Relaxed surfaces of Ni43BeSiAu14 (P3)

Miller indices refer to the conventional cell with roughly a = 7.4 Å, c = 15.2 Å. A slab's termination, or an adsorbate's site, needn't be the most stable one. Unless it was free, the lattice is the bulk crystal's, which may come from another functional.

A (0001) slab (14 Au, 1 Be, 43 Ni and 1 Si atoms, net moment 29.9 μB), relaxed in r2SCAN with the first 34 atoms held:
59
Lattice="7.4123 0 0 -3.7061 6.4192 0 0 0 27.0208" pbc="T T F"
Au 1.041 3.048 5.833
Au -1.587 3.994 5.833
Au 0.546 5.797 5.833
Au 1.596 0.318 5.943
Au 6.339 1.223 5.943
Au 3.183 4.878 5.943
Au 3.706 2.14 5.993
Ni 0.044 1.432 8.282
Ni 2.463 1.432 8.281
Ni 4.94 1.417 8.281
Ni -1.211 3.542 8.321
Ni 1.244 3.6 8.321
Ni 3.715 3.57 8.281
Ni -2.488 5.665 8.282
Ni -0.033 5.697 8.321
Ni 2.443 5.742 8.282
Ni 1.237 0.7 10.265
Ni 3.703 0.725 10.278
Ni 6.188 0.721 10.265
Ni 4.933 2.844 10.278
Ni 0.013 2.871 10.303
Ni 2.482 2.85 10.278
Ni -1.227 4.972 10.303
Ni 1.213 4.995 10.303
Ni 3.694 4.998 10.265
Ni 0 0 12.265
Si 3.706 2.14 12.268
Ni -1.223 2.166 12.262
Ni 1.241 2.156 12.263
Ni -2.46 4.267 12.263
Be 0 4.279 12.253
Ni 2.441 4.277 12.262
Ni -1.219 6.395 12.262
Ni 1.219 6.416 12.263
Ni 2.481 1.419 14.227
Ni 4.943 1.439 14.227
Ni -1.212 3.584 14.237
Ni 1.208 3.577 14.237
Ni 3.695 3.562 14.227
Ni 0.004 5.677 14.237
Ni 0.01 1.427 14.259
Ni -2.475 5.697 14.259
Ni 2.465 5.714 14.259
Ni 1.259 0.678 16.247
Ni 3.739 0.719 16.197
Ni 6.196 0.751 16.247
Ni -0.008 2.85 16.244
Ni 2.459 2.822 16.197
Ni 4.921 2.878 16.197
Ni -1.234 5.002 16.244
Ni 1.242 4.987 16.244
Ni 3.663 4.99 16.247
Au 0 4.279 18.533
Au 0.522 1.542 18.586
Au -2.631 5.196 18.586
Au 2.11 6.1 18.586
Au 3.157 0.622 18.685
Au 5.295 2.423 18.685
Au 2.667 3.374 18.685

A (0001) slab with O added as an adsorbate (14 Au, 1 Be, 43 Ni, 1 O and 1 Si atoms, net moment 29.8 μB), relaxed in r2SCAN with the first 34 atoms held:
60
Lattice="7.4123 0 0 -3.7061 6.4192 0 0 0 27.0208" pbc="T T F"
Au 1.041 3.048 5.833
Au -1.587 3.994 5.833
Au 0.546 5.797 5.833
Au 1.596 0.318 5.943
Au 6.339 1.223 5.943
Au 3.183 4.878 5.943
Au 3.706 2.14 5.993
Ni 0.044 1.432 8.282
Ni 2.463 1.432 8.281
Ni 4.94 1.417 8.281
Ni -1.211 3.542 8.321
Ni 1.244 3.6 8.321
Ni 3.715 3.57 8.281
Ni -2.488 5.665 8.282
Ni -0.033 5.697 8.321
Ni 2.443 5.742 8.282
Ni 1.237 0.7 10.265
Ni 3.703 0.725 10.278
Ni 6.188 0.721 10.265
Ni 4.933 2.844 10.278
Ni 0.013 2.871 10.303
Ni 2.482 2.85 10.278
Ni -1.227 4.972 10.303
Ni 1.213 4.995 10.303
Ni 3.694 4.998 10.265
Ni 0 0 12.265
Si 3.706 2.14 12.268
Ni -1.223 2.166 12.262
Ni 1.241 2.156 12.263
Ni -2.46 4.267 12.263
Be 0 4.279 12.253
Ni 2.441 4.277 12.262
Ni -1.219 6.395 12.262
Ni 1.219 6.416 12.263
Ni 2.485 1.412 14.244
Ni 4.926 1.43 14.235
Ni -1.205 3.59 14.228
Ni 1.211 3.561 14.235
Ni 3.707 3.563 14.228
Ni 0.01 5.689 14.229
Ni -0.012 1.43 14.262
Ni -2.488 5.706 14.26
Ni 2.472 5.704 14.265
Ni 1.19 0.724 16.236
Ni 6.156 0.699 16.233
Ni 2.515 2.831 16.187
Ni 4.982 2.887 16.168
Ni 1.231 4.941 16.195
Ni -1.25 5.043 16.186
Ni 3.702 0.708 16.305
Ni -0.004 2.852 16.272
Ni 3.692 4.992 16.316
Au 2.349 0.442 18.547
Au 4.35 2.328 18.535
Au 1.727 3.275 18.546
Au -0.921 4.146 18.547
Au 1.275 6.014 18.503
Au -0.379 1.462 18.566
Au 3.808 4.919 19.091
O 0.758 0.275 19.985

A (0001) slab with O added as an adsorbate (14 Au, 1 Be, 43 Ni, 1 O and 1 Si atoms, net moment 29.9 μB), relaxed in r2SCAN with the first 34 atoms held:
60
Lattice="7.4123 0 0 -3.7061 6.4192 0 0 0 27.0208" pbc="T T F"
Au 1.041 3.048 5.833
Au -1.587 3.994 5.833
Au 0.546 5.797 5.833
Au 1.596 0.318 5.943
Au 6.339 1.223 5.943
Au 3.183 4.878 5.943
Au 3.706 2.14 5.993
Ni 0.044 1.432 8.282
Ni 2.463 1.432 8.281
Ni 4.94 1.417 8.281
Ni -1.211 3.542 8.321
Ni 1.244 3.6 8.321
Ni 3.715 3.57 8.281
Ni -2.488 5.665 8.282
Ni -0.033 5.697 8.321
Ni 2.443 5.742 8.282
Ni 1.237 0.7 10.265
Ni 3.703 0.725 10.278
Ni 6.188 0.721 10.265
Ni 4.933 2.844 10.278
Ni 0.013 2.871 10.303
Ni 2.482 2.85 10.278
Ni -1.227 4.972 10.303
Ni 1.213 4.995 10.303
Ni 3.694 4.998 10.265
Ni 0 0 12.265
Si 3.706 2.14 12.268
Ni -1.223 2.166 12.262
Ni 1.241 2.156 12.263
Ni -2.46 4.267 12.263
Be 0 4.279 12.253
Ni 2.441 4.277 12.262
Ni -1.219 6.395 12.262
Ni 1.219 6.416 12.263
Ni 2.475 1.406 14.228
Ni 4.943 1.442 14.236
Ni 1.214 3.582 14.239
Ni 3.703 3.553 14.236
Ni 0.004 5.667 14.228
Ni 2.459 5.706 14.248
Ni 0.017 1.428 14.258
Ni -1.232 3.579 14.258
Ni -2.484 5.706 14.259
Ni 3.752 0.7 16.174
Ni 6.213 0.752 16.205
Ni 2.469 2.798 16.174
Ni -0.011 2.877 16.228
Ni -1.255 5.015 16.217
Ni 3.659 4.972 16.211
Ni 1.228 0.702 16.314
Ni 4.931 2.857 16.307
Ni 1.23 4.995 16.27
Au 2.49 3.657 18.537
Au -0.139 4.546 18.515
Au -2.783 5.421 18.523
Au 2.975 0.895 18.558
Au 0.353 1.71 18.567
Au 1.912 6.389 18.553
Au 4.945 2.676 19.089
O -0.61 3.013 19.991

A (0001) slab with O added as an adsorbate (14 Au, 1 Be, 43 Ni, 1 O and 1 Si atoms, net moment 29.9 μB), relaxed in r2SCAN with the first 34 atoms held:
60
Lattice="7.4123 0 0 -3.7061 6.4192 0 0 0 27.0208" pbc="T T F"
Au 3.159 0.623 5.835
Au 5.293 2.424 5.835
Au 2.666 3.372 5.835
Au 0.522 1.542 5.936
Au -2.632 5.196 5.936
Au 2.11 6.101 5.936
Au 0 4.279 5.99
Ni 1.26 0.676 8.274
Ni 3.739 0.72 8.324
Ni 6.197 0.753 8.274
Ni -0.009 2.85 8.278
Ni 2.46 2.821 8.324
Ni 4.919 2.878 8.324
Ni -1.234 5.002 8.278
Ni 1.243 4.987 8.278
Ni 3.662 4.99 8.274
Ni 0.012 1.428 10.259
Ni 2.481 1.417 10.295
Ni 4.945 1.44 10.295
Ni -1.212 3.585 10.284
Ni 1.208 3.577 10.284
Ni 3.693 3.562 10.295
Ni -2.475 5.695 10.259
Ni 0.004 5.677 10.284
Ni 2.464 5.715 10.259
Ni 0 0 12.256
Si 3.706 2.14 12.252
Ni -1.223 2.166 12.258
Ni 1.241 2.156 12.258
Ni -2.46 4.267 12.258
Be 0 4.279 12.268
Ni 2.441 4.277 12.258
Ni -1.219 6.395 12.258
Ni 1.219 6.416 12.258
Ni 1.244 0.694 14.239
Ni 3.72 0.715 14.249
Ni 6.18 0.716 14.236
Ni 4.934 2.834 14.236
Ni 0.005 2.867 14.243
Ni 2.473 2.86 14.237
Ni -1.228 4.964 14.241
Ni 1.207 4.975 14.24
Ni 3.702 5.01 14.239
Ni 0.046 1.388 16.19
Ni 2.503 1.452 16.176
Ni -1.239 3.533 16.228
Ni 3.691 3.611 16.169
Ni -0.035 5.67 16.228
Ni 2.418 5.707 16.199
Ni 4.956 1.42 16.29
Ni 1.224 3.554 16.305
Ni -2.462 5.694 16.277
Au 4.599 0.089 18.52
Au -0.763 1.946 18.514
Au 3.973 2.774 18.532
Au 3.465 5.528 18.532
Au 1.843 0.971 18.558
Au -1.337 4.661 18.554
Au 1.452 3.588 19.109
O 0.259 5.058 19.984

A (0001) slab (14 Au, 1 Be, 43 Ni and 1 Si atoms, net moment 29.8 μB), relaxed in r2SCAN with the first 34 atoms held:
59
Lattice="7.4123 0 0 -3.7061 6.4192 0 0 0 27.0208" pbc="T T F"
Au 1.041 3.048 5.833
Au -1.587 3.994 5.833
Au 0.546 5.797 5.833
Au 1.596 0.318 5.943
Au 6.339 1.223 5.943
Au 3.183 4.878 5.943
Au 3.706 2.14 5.993
Ni 0.044 1.432 8.282
Ni 2.463 1.432 8.281
Ni 4.94 1.417 8.281
Ni -1.211 3.542 8.321
Ni 1.244 3.6 8.321
Ni 3.715 3.57 8.281
Ni -2.488 5.665 8.282
Ni -0.033 5.697 8.321
Ni 2.443 5.742 8.282
Ni 1.237 0.7 10.265
Ni 3.703 0.725 10.278
Ni 6.188 0.721 10.265
Ni 4.933 2.844 10.278
Ni 0.013 2.871 10.303
Ni 2.482 2.85 10.278
Ni -1.227 4.972 10.303
Ni 1.213 4.995 10.303
Ni 3.694 4.998 10.265
Ni 0 0 12.265
Si 3.706 2.14 12.268
Ni -1.223 2.166 12.262
Ni 1.241 2.156 12.263
Ni -2.46 4.267 12.263
Be 0 4.279 12.253
Ni 2.441 4.277 12.262
Ni -1.219 6.395 12.262
Ni 1.219 6.416 12.263
Ni 2.482 1.417 14.244
Ni 4.931 1.433 14.24
Ni -1.203 3.587 14.237
Ni 1.216 3.567 14.24
Ni 3.706 3.555 14.226
Ni -2.475 5.711 14.246
Ni 0.009 5.69 14.242
Ni 2.466 5.706 14.248
Ni -0.007 1.431 14.261
Ni 1.197 0.725 16.234
Ni 6.153 0.689 16.237
Ni 2.513 2.83 16.208
Ni 4.981 2.881 16.193
Ni 1.237 4.949 16.214
Ni -1.245 5.038 16.207
Ni 3.701 4.99 16.217
Ni 3.717 0.72 16.28
Ni 0.008 2.859 16.272
Au 2.248 0.456 18.582
Au -0.378 1.402 18.576
Au 4.316 2.325 18.589
Au 1.69 3.274 18.594
Au -0.953 4.129 18.593
Au 1.201 6.021 18.561
Au 3.83 5.07 18.776

A (0001) slab with O2H added as an adsorbate (14 Au, 1 Be, 1 H, 43 Ni, 2 O and 1 Si atoms, net moment 29.8 μB), relaxed in r2SCAN with the first 34 atoms held:
62
Lattice="7.4123 0 0 -3.7061 6.4192 0 0 0 27.0208" pbc="T T F"
Au 1.041 3.048 5.833
Au -1.587 3.994 5.833
Au 0.546 5.797 5.833
Au 1.596 0.318 5.943
Au 6.339 1.223 5.943
Au 3.183 4.878 5.943
Au 3.706 2.14 5.993
Ni 0.044 1.432 8.282
Ni 2.463 1.432 8.281
Ni 4.94 1.417 8.281
Ni -1.211 3.542 8.321
Ni 1.244 3.6 8.321
Ni 3.715 3.57 8.281
Ni -2.488 5.665 8.282
Ni -0.033 5.697 8.321
Ni 2.443 5.742 8.282
Ni 1.237 0.7 10.265
Ni 3.703 0.725 10.278
Ni 6.188 0.721 10.265
Ni 4.933 2.844 10.278
Ni 0.013 2.871 10.303
Ni 2.482 2.85 10.278
Ni -1.227 4.972 10.303
Ni 1.213 4.995 10.303
Ni 3.694 4.998 10.265
Ni 0 0 12.265
Si 3.706 2.14 12.268
Ni -1.223 2.166 12.262
Ni 1.241 2.156 12.263
Ni -2.46 4.267 12.263
Be 0 4.279 12.253
Ni 2.441 4.277 12.262
Ni -1.219 6.395 12.262
Ni 1.219 6.416 12.263
Ni 2.475 1.423 14.247
Ni 4.923 1.44 14.241
Ni -1.217 3.57 14.234
Ni 1.216 3.572 14.223
Ni 3.711 3.569 14.24
Ni -0.004 5.679 14.231
Ni 2.474 5.714 14.246
Ni 0.004 1.418 14.255
Ni -2.471 5.711 14.265
Ni 3.693 0.682 16.237
Ni 6.134 0.732 16.221
Ni 0.028 2.841 16.204
Ni 2.513 2.875 16.2
Ni -1.234 4.947 16.212
Ni 1.242 4.985 16.187
Ni 1.228 0.719 16.282
Ni 4.932 2.856 16.27
Ni 3.699 5.024 16.257
Au 1.659 2.308 18.532
Au -0.914 3.273 18.52
Au 7.02 0.448 18.592
Au 4.37 1.391 18.58
Au 3.804 4.129 18.606
Au -1.453 6.011 18.55
Au 1.187 5.08 18.733
O 4.212 2.81 20.498
O 5.584 3.031 20.933
H -1.916 3.867 21.413

A (0001) slab with O2H added as an adsorbate (14 Au, 1 Be, 1 H, 43 Ni, 2 O and 1 Si atoms, net moment 29.7 μB), relaxed in r2SCAN with the first 34 atoms held:
62
Lattice="7.4123 0 0 -3.7061 6.4192 0 0 0 27.0208" pbc="T T F"
Au 3.159 0.623 5.835
Au 5.293 2.424 5.835
Au 2.666 3.372 5.835
Au 0.522 1.542 5.936
Au -2.632 5.196 5.936
Au 2.11 6.101 5.936
Au 0 4.279 5.99
Ni 1.26 0.676 8.274
Ni 3.739 0.72 8.324
Ni 6.197 0.753 8.274
Ni -0.009 2.85 8.278
Ni 2.46 2.821 8.324
Ni 4.919 2.878 8.324
Ni -1.234 5.002 8.278
Ni 1.243 4.987 8.278
Ni 3.662 4.99 8.274
Ni 0.012 1.428 10.259
Ni 2.481 1.417 10.295
Ni 4.945 1.44 10.295
Ni -1.212 3.585 10.284
Ni 1.208 3.577 10.284
Ni 3.693 3.562 10.295
Ni -2.475 5.695 10.259
Ni 0.004 5.677 10.284
Ni 2.464 5.715 10.259
Ni 0 0 12.256
Si 3.706 2.14 12.252
Ni -1.223 2.166 12.258
Ni 1.241 2.156 12.258
Ni -2.46 4.267 12.258
Be 0 4.279 12.268
Ni 2.441 4.277 12.258
Ni -1.219 6.395 12.258
Ni 1.219 6.416 12.258
Ni 1.227 0.715 14.246
Ni 3.71 0.714 14.249
Ni 6.193 0.706 14.249
Ni 2.479 2.846 14.229
Ni -0.002 2.871 14.239
Ni 4.946 2.853 14.23
Ni -1.221 4.991 14.244
Ni 1.21 4.98 14.247
Ni 3.698 4.998 14.234
Ni 2.498 1.408 16.206
Ni 4.983 1.447 16.194
Ni 1.242 3.526 16.222
Ni -1.238 3.6 16.243
Ni 3.714 3.559 16.185
Ni -2.514 5.717 16.209
Ni 2.453 5.677 16.242
Ni -0.008 1.43 16.274
Ni -0.004 5.709 16.27
Au 4.097 0.914 18.528
Au 1.522 1.882 18.507
Au 0.975 4.614 18.549
Au -1.175 2.734 18.597
Au -1.668 5.482 18.599
Au 3.094 6.415 18.587
Au 3.623 3.688 18.73
O -0.747 1.412 20.496
O 0.627 1.634 20.925
H 0.54 2.468 21.408

A (0001) slab (14 Au, 1 Be, 43 Ni and 1 Si atoms, net moment 29.8 μB), relaxed in r2SCAN with the first 34 atoms held:
59
Lattice="7.4123 0 0 -3.7061 6.4192 0 0 0 27.0208" pbc="T T F"
Au 3.159 0.623 5.835
Au 5.293 2.424 5.835
Au 2.666 3.372 5.835
Au 0.522 1.542 5.936
Au -2.632 5.196 5.936
Au 2.11 6.101 5.936
Au 0 4.279 5.99
Ni 1.26 0.676 8.274
Ni 3.739 0.72 8.324
Ni 6.197 0.753 8.274
Ni -0.009 2.85 8.278
Ni 2.46 2.821 8.324
Ni 4.919 2.878 8.324
Ni -1.234 5.002 8.278
Ni 1.243 4.987 8.278
Ni 3.662 4.99 8.274
Ni 0.012 1.428 10.259
Ni 2.481 1.417 10.295
Ni 4.945 1.44 10.295
Ni -1.212 3.585 10.284
Ni 1.208 3.577 10.284
Ni 3.693 3.562 10.295
Ni -2.475 5.695 10.259
Ni 0.004 5.677 10.284
Ni 2.464 5.715 10.259
Ni 0 0 12.256
Si 3.706 2.14 12.252
Ni -1.223 2.166 12.258
Ni 1.241 2.156 12.258
Ni -2.46 4.267 12.258
Be 0 4.279 12.268
Ni 2.441 4.277 12.258
Ni -1.219 6.395 12.258
Ni 1.219 6.416 12.258
Ni 3.711 0.713 14.249
Ni 2.475 2.845 14.235
Ni 4.939 2.85 14.231
Ni -0.003 2.868 14.236
Ni -1.223 4.992 14.235
Ni 1.203 4.98 14.239
Ni 3.696 5 14.238
Ni 1.224 0.717 14.254
Ni 6.191 0.71 14.253
Ni 2.504 1.405 16.215
Ni 4.975 1.451 16.205
Ni 1.237 3.527 16.222
Ni -1.24 3.613 16.211
Ni 3.705 3.564 16.193
Ni -2.517 5.718 16.216
Ni 2.433 5.678 16.224
Ni -0.008 1.434 16.286
Ni -0.008 5.709 16.279
Au 4.158 0.908 18.581
Au 1.533 1.857 18.568
Au -1.121 2.705 18.6
Au 1.038 4.602 18.567
Au -1.612 5.461 18.603
Au 3.173 6.405 18.589
Au 3.669 3.66 18.756
